Relaxed structures from a DFT study of an O vacancy in a stack of amorphous HfO2 between Ru(0001) electrodes

They can include metastable forms and reference structures, such as a clean host or a free molecule. Learned potentials proposed many of the starting structures, and made any amorphous part.

A periodic cell (Hf43O85Ru75), relaxed in HSE06:
203
Lattice="9.7515 0 0 0.3751 9.7442 0 0.8912 0.2495 27.3937" pbc="T T T"
Ru 2.969 3.521 -0.001
Ru 5.756 4.204 0.036
Ru 1.94 8.18 0.046
Ru 9.46 0.376 0.084
Ru 2.31 0.998 0.08
Ru 7.55 2.332 0.067
Ru 8.293 4.846 0.105
Ru 9.07 7.441 0.05
Ru 0.385 2.881 0.163
Ru 3.825 0.532 2.048
Ru 6.442 1.201 2.034
Ru 4.561 3.148 2.026
Ru 2.695 5.114 1.986
Ru 5.313 5.772 2.002
Ru 7.933 6.389 2.048
Ru 0.822 7.031 2.035
Ru 3.453 7.686 2.018
Ru 6.079 8.344 2.018
Ru 9.058 1.828 2.144
Ru 9.827 4.455 2.132
Ru 8.682 8.977 2.065
Ru 1.581 9.637 2.075
Ru 1.943 2.483 2.157
Ru 7.207 3.765 2.178
Ru 5.67 4.274 4.138
Ru 9.436 0.308 4.204
Ru 2.348 0.952 4.195
Ru 4.955 1.611 4.169
Ru 7.569 2.241 4.201
Ru 0.438 2.924 4.199
Ru 3.071 3.633 4.158
Ru 8.332 4.893 4.187
Ru 1.235 5.556 4.173
Ru 3.829 6.165 4.165
Ru 6.438 6.831 4.171
Ru 9.091 7.476 4.191
Ru 1.933 8.122 4.201
Ru 4.578 8.781 4.162
Ru 7.185 9.421 4.169
Ru 4.569 3.157 6.248
Ru 3.807 0.509 6.316
Ru 6.44 1.19 6.297
Ru 9.075 1.83 6.307
Ru 1.964 2.488 6.257
Ru 7.154 3.795 6.267
Ru 9.818 4.456 6.301
Ru 2.685 5.102 6.3
Ru 5.321 5.745 6.309
Ru 7.958 6.36 6.274
Ru 0.82 7.049 6.338
Ru 3.441 7.7 6.293
Ru 6.033 8.336 6.305
Ru 8.673 8.984 6.341
Ru 1.554 9.634 6.319
Ru 3.113 3.598 8.241
Ru 4.982 1.729 8.3
Ru 7.47 2.316 8.286
Ru 0.563 2.916 8.283
Ru 5.657 4.196 8.298
Ru 8.324 4.713 8.332
Ru 1.951 8.16 8.339
Ru 7.065 9.491 8.348
Ru 9.436 0.28 8.406
Ru 2.29 1.009 8.386
Ru 1.195 5.516 8.411
Ru 3.766 6.169 8.428
Ru 6.517 6.867 8.38
Ru 9.02 7.462 8.37
Ru 4.515 8.748 8.379
O 1.544 2.204 10.078
O 7.748 7.2 10.127
O 8.621 3.6 10.275
O 6.364 0.443 10.411
O 1.169 5.356 10.605
O 9.239 0.325 10.669
O 3.597 5.998 10.715
Hf 5.556 6.368 10.771
Hf 8.82 5.564 10.897
Hf 1.986 7.308 10.915
Hf 4.394 0.214 11.089
Hf 2.743 3.809 11.063
Hf 9.646 2.196 11.239
Hf 8.098 8.939 11.213
O 3.983 2.132 11.521
O 6.877 5.194 11.607
O 5.892 8.116 11.694
O 2.965 9.005 11.723
O 9.693 7.391 11.803
O 1.218 3.273 12.298
O 3.638 4.272 12.797
O 8.993 5.01 12.931
O 2.206 6.936 13.073
O 4.668 0.28 13.19
O 7.776 9.389 13.193
O 9.219 1.746 13.305
O 5.422 6.168 13.502
O 6.299 3.068 13.596
Hf 4.432 2.421 13.66
Hf 7.044 4.887 13.717
Hf 9.988 6.576 13.78
Hf 6.102 8.156 13.77
Hf 2.755 9.233 13.793
O 2.37 1.489 13.851
O 7.834 6.987 14.171
Hf 0.921 2.836 14.329
Hf 3.509 5.802 14.271
O 10.506 8.689 14.385
O 1.506 4.892 14.457
O 4.191 8.031 14.577
Hf 8.478 0.52 14.764
O 4.165 4.07 15.185
O 9.219 3.812 15.518
O 4.451 1.474 15.627
O 6.934 5.124 15.773
O 9.654 6.509 15.847
O 6.346 8.396 15.847
O 9.984 1.307 15.917
O 2.47 6.624 16.004
O 2.692 9.422 15.95
O 7.355 1.509 16.122
O 1.963 2.989 16.261
O 8.863 8.856 16.389
Hf 1.238 4.957 16.547
Hf 7.728 6.916 16.485
Hf 1.158 8.266 16.521
Hf 4.631 9.286 16.531
Hf 4.039 3.016 16.884
Hf 7.903 3.46 16.959
O 3.141 4.709 17.711
Hf 0.982 1.849 17.773
O 5.832 3.56 17.8
Hf 7.467 0.194 17.877
O 4.059 7.947 17.863
O 5.47 0.512 18.019
O 10.011 3.855 18.027
O 7.914 5.311 18.028
O 0.971 6.592 18.049
O 3.05 1.645 18.247
O 1.078 9.528 18.199
O 7.468 7.94 18.324
O 8.424 1.972 18.43
Hf 2.955 6.489 18.626
Hf 6.041 5.063 19.174
Hf 9.539 5.485 19.614
Hf 4.431 0.904 19.778
O 4.384 5.928 20.02
O 8.568 9.733 19.986
O 1.712 5.073 20.124
O 2.459 7.666 20.168
O 7.422 6.097 20.29
O 5.562 8.752 20.343
Hf 10.737 9.03 20.253
O 10.383 1.494 20.445
O 9.51 7.43 20.39
O 8.758 3.93 20.592
O 6.05 3.943 20.658
Hf 7.47 8.09 20.677
O 6.169 1.422 20.771
O 3.318 9.806 20.848
Hf 8.344 1.998 20.857
O 3.691 2.601 20.903
Hf 4.097 7.802 21.434
Hf 3.017 4.544 21.508
Hf 7.227 5.058 22.101
Hf 2.008 1.415 22.151
O 5.945 6.866 22.17
Hf 5.364 2.493 22.341
O 1.25 9.282 22.266
O 2.943 6.308 22.479
O 7.366 3.055 22.563
O 8.971 5.788 22.649
O 1.877 3.436 22.696
O 7.731 8.591 22.69
O 8.864 1.271 22.779
O 4.768 4.313 22.872
O 3.964 1.243 23.053
O 4.133 8.389 23.373
Hf 9.408 9.106 23.612
O 6.952 5.379 24.148
O 1.727 1.312 24.208
Hf 6.187 7.498 24.151
O 10.403 7.486 24.278
Hf 2.669 6.962 24.382
Hf 8.005 2.243 24.466
O 5.984 2.414 24.474
O 9.37 3.701 24.514
Hf 9.176 5.835 24.615
Hf 3.597 0.319 24.838
Hf 1.615 3.25 24.898
Hf 5.344 4.357 25.013
O 1.623 5.357 25.088
O 4.617 6.353 25.076
O 8.428 0.406 25.209
O 7.929 7.425 25.206
O 3.567 3.546 25.297
O 5.702 9.122 25.285
O 2.714 8.646 25.446
Ru 1.999 5.701 27.331
Ru 4.704 6.403 27.312
Ru 7.431 7.086 27.318
Ru 5.864 1.924 27.386
Ru 5.501 9.049 27.366
Ru 8.159 9.742 27.355
